Relaxed structures: P-3m1 ZrS2(0001) on P41212 MgAs4(100)

15 cells of ZrS2(0001) on 2 of MgAs4(100), with [11-20] along [010]; the film is strained by −0.5% and −2.1% in the plane and +1.3% along its normal. The learned potential PET-MAD placed the film on the substrate, for up to three pairs of terminations. DFT then relaxed up to 6 Å on each side of the interface, with the rest of the substrate held and the rest of the film rigid, and the same atoms of each slab alone.

The interface (144 As, 36 Mg, 120 S and 60 Zr atoms), relaxed in r2SCAN+rVV10:
360
Lattice="-10.801 0 0 -5.4005 -15.8457 0 0 0 61.44" pbc="T T F"
As -7.638 -2.043 6.914
As -2.237 -2.043 6.914
Mg -9.094 -4.253 7.118
Mg -3.693 -4.253 7.118
As -7.94 -6.456 7.634
As -2.539 -6.456 7.634
As -11.386 -3.358 8.117
As -5.986 -3.358 8.117
As -15.847 -15.626 8.157
As -10.447 -15.626 8.157
As -8.383 -0.866 8.92
As -2.982 -0.866 8.92
Mg -9.628 -7.772 9.178
Mg -4.228 -7.772 9.178
As -10.937 -13.681 9.285
As -5.537 -13.681 9.285
As -7.321 -4.952 9.459
As -1.92 -4.952 9.459
As -11.313 -9.889 9.598
As -5.912 -9.889 9.598
As -10.316 -2.037 9.899
As -4.915 -2.037 9.899
As -14.354 -12.554 10.141
As -8.953 -12.554 10.141
As -10.727 -5.83 10.536
As -5.326 -5.83 10.536
As -13.034 -8.683 10.807
As -7.634 -8.683 10.807
Mg -11.877 -15.803 10.89
Mg -6.476 -15.803 10.89
As -10.424 -11.103 11.502
As -5.023 -11.103 11.502
Mg -9.123 -3.95 11.526
Mg -3.722 -3.95 11.526
As -13.396 -13.866 11.943
As -7.996 -13.866 11.943
As -11.736 -7.173 12.252
As -6.336 -7.173 12.252
As -7.536 -1.96 12.396
As -2.136 -1.96 12.396
As -14.039 -9.904 12.639
As -8.639 -9.904 12.639
As -15.256 -15.1 12.876
As -9.855 -15.1 12.876
As -8.224 -5.942 13.054
As -2.824 -5.942 13.054
As -11.162 -3.215 13.462
As -5.761 -3.215 13.462
Mg -12.435 -11.884 13.582
Mg -7.035 -11.884 13.582
Mg -9.735 -7.923 14.15
Mg -4.334 -7.923 14.15
As -8.461 -0.746 14.27
As -3.061 -0.746 14.27
As -10.925 -13.865 14.678
As -5.524 -13.865 14.678
As -7.155 -4.708 14.855
As -1.754 -4.708 14.855
As -11.339 -9.903 15.092
As -5.939 -9.903 15.092
As -10.263 -1.98 15.34
As -4.862 -1.98 15.34
As -14.447 -12.63 15.577
As -9.047 -12.63 15.577
As -10.677 -5.942 15.754
As -5.277 -5.942 15.754
As -13.141 -8.669 16.162
As -7.74 -8.669 16.162
Mg -6.467 0 16.282
Mg -1.066 0 16.282
Mg -9.167 -3.961 16.85
Mg -3.766 -3.961 16.85
As -10.441 -11.138 16.97
As -5.04 -11.138 16.97
As -13.378 -13.865 17.378
As -7.977 -13.865 17.378
As -11.747 -7.177 17.556
As -6.346 -7.177 17.556
As -7.563 -1.981 17.793
As -2.162 -1.981 17.793
As -14.039 -9.904 18.04
As -8.639 -9.904 18.04
As -15.256 -15.1 18.277
As -9.855 -15.1 18.277
As -8.224 -5.942 18.454
As -2.824 -5.942 18.454
As -11.162 -3.215 18.862
As -5.761 -3.215 18.862
Mg -12.435 -11.884 18.982
Mg -7.035 -11.884 18.982
Mg -9.735 -7.923 19.55
Mg -4.334 -7.923 19.55
As -8.461 -0.746 19.671
As -3.061 -0.746 19.671
As -10.925 -13.865 20.078
As -5.524 -13.865 20.078
As -7.155 -4.708 20.256
As -1.754 -4.708 20.256
As -11.339 -9.903 20.493
As -5.939 -9.903 20.493
As -10.263 -1.98 20.74
As -4.862 -1.98 20.74
As -14.447 -12.63 20.977
As -9.047 -12.63 20.977
As -10.677 -5.942 21.155
As -5.277 -5.942 21.155
As -13.141 -8.669 21.562
As -7.74 -8.669 21.562
Mg -6.467 0 21.683
Mg -1.066 0 21.683
Mg -9.167 -3.961 22.251
Mg -3.766 -3.961 22.251
As -10.441 -11.138 22.371
As -5.04 -11.138 22.371
As -13.378 -13.865 22.779
As -7.977 -13.865 22.779
As -11.747 -7.177 22.956
As -6.346 -7.177 22.956
As -7.563 -1.981 23.193
As -2.162 -1.981 23.193
As -14.039 -9.904 23.44
As -8.639 -9.904 23.44
As -15.256 -15.1 23.677
As -9.855 -15.1 23.677
As -8.224 -5.942 23.855
As -2.824 -5.942 23.855
As -11.162 -3.215 24.263
As -5.761 -3.215 24.263
Mg -12.435 -11.884 24.383
Mg -7.035 -11.884 24.383
Mg -9.735 -7.923 24.951
Mg -4.334 -7.923 24.951
As -8.461 -0.746 25.071
As -3.061 -0.746 25.071
As -10.925 -13.865 25.479
As -5.524 -13.865 25.479
As -7.155 -4.708 25.657
As -1.754 -4.708 25.657
As -5.898 -9.932 25.932
As -11.363 -9.846 25.996
As -10.228 -1.994 26.143
As -4.859 -1.989 26.124
As -14.418 -12.66 26.315
As -9.049 -12.654 26.379
As -5.326 -5.994 26.546
As -10.761 -5.986 26.662
Mg -6.398 -15.818 27.023
As -7.723 -8.753 27.049
Mg -6.449 -0.02 26.996
As -13.184 -8.665 27.156
Mg -3.685 -4.003 27.449
Mg -9.234 -4.042 27.69
As -4.917 -11.161 27.777
As -10.326 -11.095 27.799
As -13.383 -13.978 28.049
As -8.098 -14.02 28.116
As -2.15 -1.901 28.346
As -6.32 -7.243 28.401
As -11.891 -7.076 28.569
As -7.52 -2.011 28.725
As -14.054 -9.923 29.044
As -8.556 -9.938 28.999
As -15.341 -14.977 29.052
As -10.08 -15.035 29.155
As -8.327 -6.2 29.322
As -3.13 -5.891 29.282
Mg -12.307 -11.991 29.426
As -5.597 -3.416 29.365
Mg -6.869 -12.108 29.476
As -11.36 -3.204 29.608
As -3.085 -0.765 30.249
As -7.634 -4.264 30.413
As -8.655 -0.685 30.468
As -5.144 -13.607 30.966
As -10.717 -13.534 30.954
As -2.268 -4.379 30.998
As -4.224 -2.693 31.267
As -10.392 -2.033 31.49
Mg -6.462 -15.67 31.93
Mg -12.734 -14.772 32.06
S -11.529 -9.964 33.894
S -7.919 -9.958 33.888
S -4.324 -9.967 33.906
S -9.734 -6.726 33.928
S -6.104 -6.732 33.946
S -13.334 -13.178 33.97
S -6.118 -13.189 34.022
S -9.733 -13.146 33.952
S -2.532 -6.735 33.967
S -7.929 -3.537 34.042
S -6.166 -0.41 34.004
S -2.47 -0.428 34.04
S -11.546 -3.557 34.092
S -4.31 -3.578 34.134
S -9.737 -0.391 34.127
Zr -9.724 -8.867 35.344
Zr -11.491 -12.023 35.42
Zr -7.936 -12.035 35.391
Zr -4.351 -12.009 35.428
Zr -13.323 -8.879 35.372
Zr -6.132 -8.872 35.362
Zr -7.926 -5.709 35.419
Zr -9.723 -15.16 35.49
Zr -11.523 -5.719 35.46
Zr -4.323 -5.734 35.497
Zr -13.328 -15.21 35.63
Zr -9.727 -2.552 35.571
Zr -6.122 -2.564 35.556
Zr -2.523 -2.577 35.612
Zr -6.109 -15.187 35.663
S -7.93 -7.84 36.84
S -13.319 -10.981 36.858
S -6.139 -10.96 36.867
S -9.717 -10.942 36.857
S -11.52 -7.859 36.858
S -4.329 -7.87 36.88
S -9.713 -4.691 36.945
S -15.105 -14.068 37.012
S -11.504 -14.101 36.956
S -7.961 -14.096 36.968
S -6.152 -4.682 36.951
S -2.513 -4.702 36.986
S -7.914 -1.477 37.025
S -0.724 -1.475 37.048
S -4.336 -1.413 36.967
S -13.326 -13.085 39.91
S -9.726 -13.085 39.91
S -6.126 -13.085 39.91
S -11.526 -9.916 39.91
S -7.926 -9.916 39.91
S -4.325 -9.916 39.91
S -9.726 -6.747 39.91
S -6.126 -6.747 39.91
S -2.525 -6.747 39.91
S -11.526 -3.578 39.91
S -7.926 -3.578 39.91
S -4.325 -3.578 39.91
S -9.726 -0.408 39.91
S -6.126 -0.408 39.91
S -2.525 -0.408 39.91
Zr -13.325 -15.192 41.374
Zr -9.725 -15.192 41.374
Zr -6.124 -15.192 41.374
Zr -11.525 -12.023 41.374
Zr -7.924 -12.023 41.374
Zr -4.324 -12.023 41.374
Zr -13.325 -8.854 41.374
Zr -9.725 -8.854 41.374
Zr -6.124 -8.854 41.374
Zr -11.525 -5.685 41.374
Zr -7.924 -5.685 41.374
Zr -4.324 -5.685 41.374
Zr -9.724 -2.516 41.374
Zr -6.124 -2.516 41.374
Zr -2.524 -2.516 41.374
S -15.127 -14.128 42.837
S -11.527 -14.128 42.837
S -7.927 -14.128 42.837
S -13.327 -10.959 42.837
S -9.727 -10.959 42.837
S -6.127 -10.959 42.837
S -11.527 -7.79 42.837
S -7.927 -7.79 42.837
S -4.326 -7.79 42.837
S -9.727 -4.62 42.837
S -6.126 -4.62 42.837
S -2.526 -4.62 42.837
S -7.927 -1.451 42.837
S -4.326 -1.451 42.837
S -0.726 -1.451 42.837
S -13.326 -13.085 45.841
S -9.726 -13.085 45.841
S -6.126 -13.085 45.841
S -11.526 -9.916 45.841
S -7.926 -9.916 45.841
S -4.325 -9.916 45.841
S -9.726 -6.747 45.841
S -6.126 -6.747 45.841
S -2.525 -6.747 45.841
S -11.526 -3.578 45.841
S -7.926 -3.578 45.841
S -4.325 -3.578 45.841
S -9.726 -0.408 45.841
S -6.126 -0.408 45.841
S -2.525 -0.408 45.841
Zr -13.325 -15.192 47.305
Zr -9.725 -15.192 47.305
Zr -6.124 -15.192 47.305
Zr -11.525 -12.023 47.305
Zr -7.924 -12.023 47.305
Zr -4.324 -12.023 47.305
Zr -13.325 -8.854 47.305
Zr -9.725 -8.854 47.305
Zr -6.124 -8.854 47.305
Zr -11.525 -5.685 47.305
Zr -7.924 -5.685 47.305
Zr -4.324 -5.685 47.305
Zr -9.724 -2.516 47.305
Zr -6.124 -2.516 47.305
Zr -2.524 -2.516 47.305
S -15.127 -14.128 48.768
S -11.527 -14.128 48.768
S -7.927 -14.128 48.768
S -13.327 -10.959 48.768
S -9.727 -10.959 48.768
S -6.127 -10.959 48.768
S -11.527 -7.79 48.768
S -7.927 -7.79 48.768
S -4.326 -7.79 48.768
S -9.727 -4.62 48.768
S -6.126 -4.62 48.768
S -2.526 -4.62 48.768
S -7.927 -1.451 48.768
S -4.326 -1.451 48.768
S -0.726 -1.451 48.768
S -13.329 -13.07 51.684
S -9.729 -13.07 51.684
S -6.129 -13.07 51.684
S -11.529 -9.9 51.684
S -7.929 -9.9 51.684
S -4.329 -9.9 51.684
S -9.729 -6.731 51.684
S -6.129 -6.731 51.684
S -2.529 -6.731 51.684
S -11.529 -3.562 51.684
S -7.929 -3.562 51.684
S -4.329 -3.562 51.684
S -9.729 -0.393 51.684
S -6.129 -0.393 51.684
S -2.529 -0.393 51.684
Zr -13.33 -15.171 53.14
Zr -9.73 -15.171 53.14
Zr -6.13 -15.171 53.14
Zr -11.53 -12.002 53.14
Zr -7.93 -12.002 53.14
Zr -4.33 -12.002 53.14
Zr -13.33 -8.832 53.14
Zr -9.73 -8.832 53.14
Zr -6.13 -8.832 53.14
Zr -11.53 -5.663 53.14
Zr -7.93 -5.663 53.14
Zr -4.33 -5.663 53.14
Zr -9.73 -2.494 53.14
Zr -6.13 -2.494 53.14
Zr -2.529 -2.494 53.14
S -15.132 -14.11 54.601
S -11.531 -14.11 54.601
S -7.931 -14.11 54.601
S -13.332 -10.941 54.601
S -9.731 -10.941 54.601
S -6.131 -10.941 54.601
S -11.531 -7.772 54.601
S -7.931 -7.772 54.601
S -4.331 -7.772 54.601
S -9.731 -4.603 54.601
S -6.131 -4.603 54.601
S -2.531 -4.603 54.601
S -7.931 -1.434 54.601
S -4.331 -1.434 54.601
S -0.73 -1.434 54.601

The strained slab of P-3m1 ZrS2(0001) alone (120 S and 60 Zr atoms), relaxed in r2SCAN+rVV10:
180
Lattice="-10.801 0 0 -5.4005 -15.8457 0 0 0 33.6" pbc="T T F"
S -13.33 -13.118 6.532
S -9.729 -13.118 6.534
S -6.131 -13.116 6.533
S -11.53 -9.948 6.532
S -7.93 -9.948 6.533
S -4.33 -9.948 6.532
S -9.73 -6.778 6.534
S -6.128 -6.779 6.535
S -2.532 -6.776 6.535
S -11.53 -3.61 6.535
S -7.93 -3.609 6.534
S -4.331 -3.611 6.536
S -9.73 -0.441 6.533
S -6.13 -0.441 6.534
S -2.53 -0.441 6.533
Zr -13.327 -15.224 7.996
Zr -9.726 -15.223 7.997
Zr -6.125 -15.223 7.995
Zr -11.527 -12.054 7.994
Zr -7.927 -12.054 7.998
Zr -4.327 -12.053 7.994
Zr -13.327 -8.884 7.991
Zr -9.726 -8.884 7.997
Zr -6.127 -8.884 7.994
Zr -11.528 -5.715 7.997
Zr -7.927 -5.716 7.994
Zr -4.327 -5.716 8.004
Zr -9.726 -2.546 7.998
Zr -6.125 -2.547 7.996
Zr -2.526 -2.546 7.995
S -15.129 -14.157 9.452
S -11.529 -14.157 9.454
S -7.929 -14.158 9.454
S -13.329 -10.988 9.452
S -9.73 -10.989 9.454
S -6.128 -10.988 9.453
S -11.53 -7.821 9.453
S -7.928 -7.819 9.454
S -4.328 -7.821 9.454
S -9.728 -4.651 9.454
S -6.13 -4.65 9.456
S -2.527 -4.65 9.456
S -7.928 -1.481 9.454
S -4.328 -1.481 9.455
S -0.728 -1.481 9.454
S -13.325 -13.097 12.377
S -9.724 -13.097 12.377
S -6.124 -13.097 12.377
S -11.524 -9.928 12.377
S -7.924 -9.928 12.377
S -4.324 -9.928 12.377
S -9.724 -6.759 12.377
S -6.124 -6.759 12.377
S -2.524 -6.759 12.377
S -11.524 -3.59 12.377
S -7.924 -3.59 12.377
S -4.324 -3.59 12.377
S -9.724 -0.42 12.377
S -6.124 -0.42 12.377
S -2.524 -0.42 12.377
Zr -13.323 -15.204 13.841
Zr -9.723 -15.204 13.841
Zr -6.123 -15.204 13.841
Zr -11.523 -12.035 13.841
Zr -7.923 -12.035 13.841
Zr -4.322 -12.035 13.841
Zr -13.323 -8.866 13.841
Zr -9.723 -8.866 13.841
Zr -6.122 -8.866 13.841
Zr -11.523 -5.697 13.841
Zr -7.923 -5.697 13.841
Zr -4.322 -5.697 13.841
Zr -9.723 -2.528 13.841
Zr -6.122 -2.528 13.841
Zr -2.522 -2.528 13.841
S -15.126 -14.14 15.304
S -11.525 -14.14 15.304
S -7.925 -14.14 15.304
S -13.325 -10.971 15.304
S -9.725 -10.971 15.304
S -6.125 -10.971 15.304
S -11.525 -7.802 15.304
S -7.925 -7.802 15.304
S -4.325 -7.802 15.304
S -9.725 -4.632 15.304
S -6.125 -4.632 15.304
S -2.525 -4.632 15.304
S -7.925 -1.463 15.304
S -4.325 -1.463 15.304
S -0.724 -1.463 15.304
S -13.325 -13.097 18.308
S -9.724 -13.097 18.308
S -6.124 -13.097 18.308
S -11.524 -9.928 18.308
S -7.924 -9.928 18.308
S -4.324 -9.928 18.308
S -9.724 -6.759 18.308
S -6.124 -6.759 18.308
S -2.524 -6.759 18.308
S -11.524 -3.59 18.308
S -7.924 -3.59 18.308
S -4.324 -3.59 18.308
S -9.724 -0.42 18.308
S -6.124 -0.42 18.308
S -2.524 -0.42 18.308
Zr -13.323 -15.204 19.772
Zr -9.723 -15.204 19.772
Zr -6.123 -15.204 19.772
Zr -11.523 -12.035 19.772
Zr -7.923 -12.035 19.772
Zr -4.322 -12.035 19.772
Zr -13.323 -8.866 19.772
Zr -9.723 -8.866 19.772
Zr -6.122 -8.866 19.772
Zr -11.523 -5.697 19.772
Zr -7.923 -5.697 19.772
Zr -4.322 -5.697 19.772
Zr -9.723 -2.528 19.772
Zr -6.122 -2.528 19.772
Zr -2.522 -2.528 19.772
S -15.126 -14.14 21.235
S -11.525 -14.14 21.235
S -7.925 -14.14 21.235
S -13.325 -10.971 21.235
S -9.725 -10.971 21.235
S -6.125 -10.971 21.235
S -11.525 -7.802 21.235
S -7.925 -7.802 21.235
S -4.325 -7.802 21.235
S -9.725 -4.632 21.235
S -6.125 -4.632 21.235
S -2.525 -4.632 21.235
S -7.925 -1.463 21.235
S -4.325 -1.463 21.235
S -0.724 -1.463 21.235
S -13.328 -13.082 24.151
S -9.727 -13.082 24.151
S -6.127 -13.082 24.151
S -11.528 -9.913 24.151
S -7.927 -9.913 24.151
S -4.327 -9.913 24.151
S -9.727 -6.743 24.151
S -6.127 -6.743 24.151
S -2.527 -6.743 24.151
S -11.528 -3.574 24.151
S -7.927 -3.574 24.151
S -4.327 -3.574 24.151
S -9.727 -0.405 24.151
S -6.127 -0.405 24.151
S -2.527 -0.405 24.151
Zr -13.329 -15.183 25.607
Zr -9.728 -15.183 25.607
Zr -6.128 -15.183 25.607
Zr -11.529 -12.014 25.607
Zr -7.928 -12.014 25.607
Zr -4.328 -12.014 25.607
Zr -13.329 -8.845 25.607
Zr -9.728 -8.845 25.607
Zr -6.128 -8.845 25.607
Zr -11.528 -5.675 25.607
Zr -7.928 -5.675 25.607
Zr -4.328 -5.675 25.607
Zr -9.728 -2.506 25.607
Zr -6.128 -2.506 25.607
Zr -2.528 -2.506 25.607
S -15.13 -14.122 27.068
S -11.53 -14.122 27.068
S -7.929 -14.122 27.068
S -13.33 -10.953 27.068
S -9.73 -10.953 27.068
S -6.129 -10.953 27.068
S -11.53 -7.784 27.068
S -7.929 -7.784 27.068
S -4.329 -7.784 27.068
S -9.73 -4.615 27.068
S -6.129 -4.615 27.068
S -2.529 -4.615 27.068
S -7.929 -1.446 27.068
S -4.329 -1.446 27.068
S -0.729 -1.446 27.068

The interface (144 As, 36 Mg, 120 S and 60 Zr atoms), relaxed in r2SCAN+rVV10:
360
Lattice="-10.801 0 0 -5.4005 -15.8457 0 0 0 61.44" pbc="T T F"
Mg -11.98 -15.441 6.631
Mg -6.579 -15.441 6.631
As -13.469 -13.335 6.553
As -8.069 -13.335 6.553
As -7.58 -1.991 7.041
As -2.18 -1.991 7.041
As -14.997 -14.845 7.591
As -9.597 -14.845 7.591
As -11.202 -3.263 8.121
As -5.802 -3.263 8.121
Mg -12.536 -12.036 8.656
Mg -7.136 -12.036 8.656
As -8.399 -0.723 8.945
As -2.998 -0.723 8.945
As -10.861 -13.893 9.431
As -5.461 -13.893 9.431
As -7.161 -4.624 9.607
As -1.76 -4.624 9.607
As -11.331 -9.862 9.722
As -5.93 -9.862 9.722
As -10.203 -1.982 9.944
As -4.802 -1.982 9.944
As -14.494 -12.624 10.391
As -9.093 -12.624 10.391
As -10.765 -5.875 10.388
As -5.365 -5.875 10.388
As -13.175 -8.65 10.768
As -7.775 -8.65 10.768
Mg -6.434 -0.062 10.919
Mg -1.033 -0.062 10.919
Mg -9.114 -3.938 11.468
Mg -3.714 -3.938 11.468
As -10.506 -11.085 11.648
As -5.106 -11.085 11.648
As -13.354 -13.896 12.088
As -7.954 -13.896 12.088
As -11.749 -7.168 12.175
As -6.348 -7.168 12.175
As -7.545 -1.983 12.45
As -2.144 -1.983 12.45
As -14.039 -9.904 12.682
As -8.639 -9.904 12.682
As -15.256 -15.1 12.918
As -9.855 -15.1 12.918
As -8.224 -5.942 13.096
As -2.824 -5.942 13.096
As -11.162 -3.215 13.504
As -5.761 -3.215 13.504
Mg -12.435 -11.884 13.624
Mg -7.035 -11.884 13.624
Mg -9.735 -7.923 14.192
Mg -4.334 -7.923 14.192
As -8.461 -0.746 14.312
As -3.061 -0.746 14.312
As -10.925 -13.865 14.72
As -5.524 -13.865 14.72
As -7.155 -4.708 14.898
As -1.754 -4.708 14.898
As -11.339 -9.903 15.134
As -5.939 -9.903 15.134
As -10.263 -1.98 15.382
As -4.862 -1.98 15.382
As -14.447 -12.63 15.619
As -9.047 -12.63 15.619
As -10.677 -5.942 15.796
As -5.277 -5.942 15.796
As -13.141 -8.669 16.204
As -7.74 -8.669 16.204
Mg -6.467 0 16.324
Mg -1.066 0 16.324
Mg -9.167 -3.961 16.892
Mg -3.766 -3.961 16.892
As -10.441 -11.138 17.012
As -5.04 -11.138 17.012
As -13.378 -13.865 17.42
As -7.977 -13.865 17.42
As -11.747 -7.177 17.598
As -6.346 -7.177 17.598
As -7.563 -1.981 17.835
As -2.162 -1.981 17.835
As -14.039 -9.904 18.082
As -8.639 -9.904 18.082
As -15.256 -15.1 18.319
As -9.855 -15.1 18.319
As -8.224 -5.942 18.497
As -2.824 -5.942 18.497
As -11.162 -3.215 18.904
As -5.761 -3.215 18.904
Mg -12.435 -11.884 19.025
Mg -7.035 -11.884 19.025
Mg -9.735 -7.923 19.593
Mg -4.334 -7.923 19.593
As -8.461 -0.746 19.713
As -3.061 -0.746 19.713
As -10.925 -13.865 20.12
As -5.524 -13.865 20.12
As -7.155 -4.708 20.298
As -1.754 -4.708 20.298
As -11.339 -9.903 20.535
As -5.939 -9.903 20.535
As -10.263 -1.98 20.782
As -4.862 -1.98 20.782
As -14.447 -12.63 21.019
As -9.047 -12.63 21.019
As -10.677 -5.942 21.197
As -5.277 -5.942 21.197
As -13.141 -8.669 21.605
As -7.74 -8.669 21.605
Mg -6.467 0 21.725
Mg -1.066 0 21.725
Mg -9.167 -3.961 22.293
Mg -3.766 -3.961 22.293
As -10.441 -11.138 22.413
As -5.04 -11.138 22.413
As -13.378 -13.865 22.821
As -7.977 -13.865 22.821
As -11.747 -7.177 22.998
As -6.346 -7.177 22.998
As -7.563 -1.981 23.235
As -2.162 -1.981 23.235
As -14.039 -9.904 23.483
As -8.639 -9.904 23.483
As -15.256 -15.1 23.72
As -9.855 -15.1 23.72
As -8.224 -5.942 23.897
As -2.824 -5.942 23.897
As -11.162 -3.215 24.305
As -5.761 -3.215 24.305
Mg -12.435 -11.884 24.425
Mg -7.035 -11.884 24.425
Mg -9.735 -7.923 24.993
Mg -4.334 -7.923 24.993
As -8.461 -0.746 25.113
As -3.061 -0.746 25.113
As -10.925 -13.865 25.521
As -5.524 -13.865 25.521
As -7.155 -4.708 25.699
As -1.754 -4.708 25.699
As -11.339 -9.916 25.984
As -5.936 -9.914 25.97
As -10.239 -1.988 26.174
As -4.837 -1.993 26.175
As -14.467 -12.568 26.403
As -9.066 -12.587 26.414
As -10.655 -5.923 26.56
As -5.26 -5.929 26.563
As -13.191 -8.73 27.035
As -7.802 -8.749 27.016
Mg -6.462 -0.031 27.099
Mg -1.045 -0.035 27.099
Mg -9.114 -3.918 27.685
Mg -3.735 -3.938 27.709
As -10.457 -11.177 27.881
As -5.065 -11.17 27.873
As -13.396 -13.667 28.327
As -7.997 -13.719 28.325
As -11.771 -7.178 28.295
As -6.39 -7.196 28.275
As -2.102 -1.977 28.622
As -7.484 -1.955 28.653
As -14.972 -15.263 28.751
As -9.609 -15.28 28.787
As -8.536 -10.054 28.94
As -13.96 -10.036 28.945
As -8.156 -5.89 29.258
As -2.771 -5.922 29.311
As -11.061 -3.203 29.655
As -5.608 -3.154 29.669
Mg -9.765 -7.924 29.938
Mg -4.417 -7.918 29.968
As -2.95 -0.659 30.5
As -8.396 -0.643 30.509
As -6.845 -4.812 30.99
As -12.315 -4.829 31.071
As -10.335 -1.801 31.47
As -4.823 -1.841 31.538
As -10.446 -6.162 31.846
As -5.062 -6.139 31.817
Mg -9.036 -3.939 32.225
Mg -3.662 -3.998 32.662
S -14.393 -12.952 34.387
S -10.787 -12.966 34.371
S -7.179 -12.956 34.38
S -12.586 -9.736 34.39
S -8.987 -9.743 34.367
S -5.377 -9.726 34.395
S -10.805 -6.551 34.439
S -7.159 -6.543 34.498
S -1.841 -3.48 34.529
S -10.774 -0.323 34.508
S -7.199 -0.343 34.496
S -3.589 -0.337 34.476
S -3.577 -6.533 34.557
S -8.964 -3.465 34.614
S -5.372 -3.489 34.6
Zr -12.58 -13.999 35.845
Zr -8.987 -14.004 35.849
Zr -10.78 -10.826 35.841
Zr -7.191 -10.823 35.841
Zr -5.39 -13.985 35.871
Zr -14.373 -10.825 35.859
Zr -12.555 -7.679 35.932
Zr -9.004 -7.665 35.886
Zr -5.387 -7.712 35.96
Zr -5.389 -1.321 36.014
Zr -1.776 -1.313 35.997
Zr -10.804 -4.586 36.052
Zr -7.171 -4.574 36.113
Zr -8.992 -1.289 36.061
Zr -3.585 -4.533 36.18
S -12.581 -11.9 37.307
S -8.98 -11.897 37.3
S -5.389 -11.883 37.313
S -14.382 -15.001 37.388
S -10.783 -15.016 37.365
S -7.195 -15.023 37.365
S -10.769 -8.801 37.359
S -7.209 -8.772 37.371
S -3.572 -8.775 37.391
S -12.581 -5.621 37.514
S -8.996 -5.617 37.475
S -5.394 -5.649 37.531
S -10.805 -2.415 37.455
S -7.187 -2.388 37.477
S -3.577 -2.351 37.493
S -14.382 -12.955 40.382
S -10.781 -12.955 40.382
S -7.181 -12.955 40.382
S -12.581 -9.786 40.382
S -8.981 -9.786 40.382
S -5.381 -9.786 40.382
S -10.781 -6.617 40.382
S -7.181 -6.617 40.382
S -3.58 -6.617 40.382
S -8.981 -3.448 40.382
S -5.381 -3.448 40.382
S -1.78 -3.448 40.382
S -10.781 -0.279 40.382
S -7.181 -0.279 40.382
S -3.58 -0.279 40.382
Zr -12.58 -14.017 41.846
Zr -8.979 -14.017 41.846
Zr -5.379 -14.017 41.846
Zr -14.38 -10.848 41.846
Zr -10.78 -10.848 41.846
Zr -7.179 -10.848 41.846
Zr -12.58 -7.678 41.846
Zr -8.979 -7.678 41.846
Zr -5.379 -7.678 41.846
Zr -10.78 -4.509 41.846
Zr -7.179 -4.509 41.846
Zr -3.579 -4.509 41.846
Zr -8.979 -1.34 41.846
Zr -5.379 -1.34 41.846
Zr -1.779 -1.34 41.846
S -14.382 -15.081 43.309
S -10.782 -15.081 43.309
S -7.182 -15.081 43.309
S -12.582 -11.912 43.309
S -8.982 -11.912 43.309
S -5.382 -11.912 43.309
S -10.782 -8.743 43.309
S -7.182 -8.743 43.309
S -3.581 -8.743 43.309
S -12.582 -5.574 43.309
S -8.982 -5.574 43.309
S -5.381 -5.574 43.309
S -10.782 -2.405 43.309
S -7.182 -2.405 43.309
S -3.581 -2.405 43.309
S -14.382 -12.955 46.313
S -10.781 -12.955 46.313
S -7.181 -12.955 46.313
S -12.581 -9.786 46.313
S -8.981 -9.786 46.313
S -5.381 -9.786 46.313
S -10.781 -6.617 46.313
S -7.181 -6.617 46.313
S -3.58 -6.617 46.313
S -8.981 -3.448 46.313
S -5.381 -3.448 46.313
S -1.78 -3.448 46.313
S -10.781 -0.279 46.313
S -7.181 -0.279 46.313
S -3.58 -0.279 46.313
Zr -12.58 -14.017 47.777
Zr -8.979 -14.017 47.777
Zr -5.379 -14.017 47.777
Zr -14.38 -10.848 47.777
Zr -10.78 -10.848 47.777
Zr -7.179 -10.848 47.777
Zr -12.58 -7.678 47.777
Zr -8.979 -7.678 47.777
Zr -5.379 -7.678 47.777
Zr -10.78 -4.509 47.777
Zr -7.179 -4.509 47.777
Zr -3.579 -4.509 47.777
Zr -8.979 -1.34 47.777
Zr -5.379 -1.34 47.777
Zr -1.779 -1.34 47.777
S -14.382 -15.081 49.239
S -10.782 -15.081 49.239
S -7.182 -15.081 49.239
S -12.582 -11.912 49.239
S -8.982 -11.912 49.239
S -5.382 -11.912 49.239
S -10.782 -8.743 49.239
S -7.182 -8.743 49.239
S -3.581 -8.743 49.239
S -12.582 -5.574 49.239
S -8.982 -5.574 49.239
S -5.381 -5.574 49.239
S -10.782 -2.405 49.239
S -7.182 -2.405 49.239
S -3.581 -2.405 49.239
S -14.385 -12.97 52.156
S -10.784 -12.97 52.156
S -7.184 -12.97 52.156
S -12.584 -9.801 52.156
S -8.984 -9.801 52.156
S -5.384 -9.801 52.156
S -10.784 -6.632 52.156
S -7.184 -6.632 52.156
S -3.584 -6.632 52.156
S -8.984 -3.463 52.156
S -5.384 -3.463 52.156
S -1.783 -3.463 52.156
S -10.784 -0.294 52.156
S -7.184 -0.294 52.156
S -3.584 -0.294 52.156
Zr -12.585 -14.038 53.612
Zr -8.985 -14.038 53.612
Zr -5.385 -14.038 53.612
Zr -14.385 -10.869 53.612
Zr -10.785 -10.869 53.612
Zr -7.185 -10.869 53.612
Zr -12.585 -7.7 53.612
Zr -8.985 -7.7 53.612
Zr -5.385 -7.7 53.612
Zr -10.785 -4.531 53.612
Zr -7.185 -4.531 53.612
Zr -3.584 -4.531 53.612
Zr -8.985 -1.362 53.612
Zr -5.385 -1.362 53.612
Zr -1.784 -1.362 53.612
S -14.387 -15.099 55.073
S -10.786 -15.099 55.073
S -7.186 -15.099 55.073
S -12.586 -11.93 55.073
S -8.986 -11.93 55.073
S -5.386 -11.93 55.073
S -10.786 -8.761 55.073
S -7.186 -8.761 55.073
S -3.586 -8.761 55.073
S -12.586 -5.592 55.073
S -8.986 -5.592 55.073
S -5.386 -5.592 55.073
S -10.786 -2.422 55.073
S -7.186 -2.422 55.073
S -3.586 -2.422 55.073
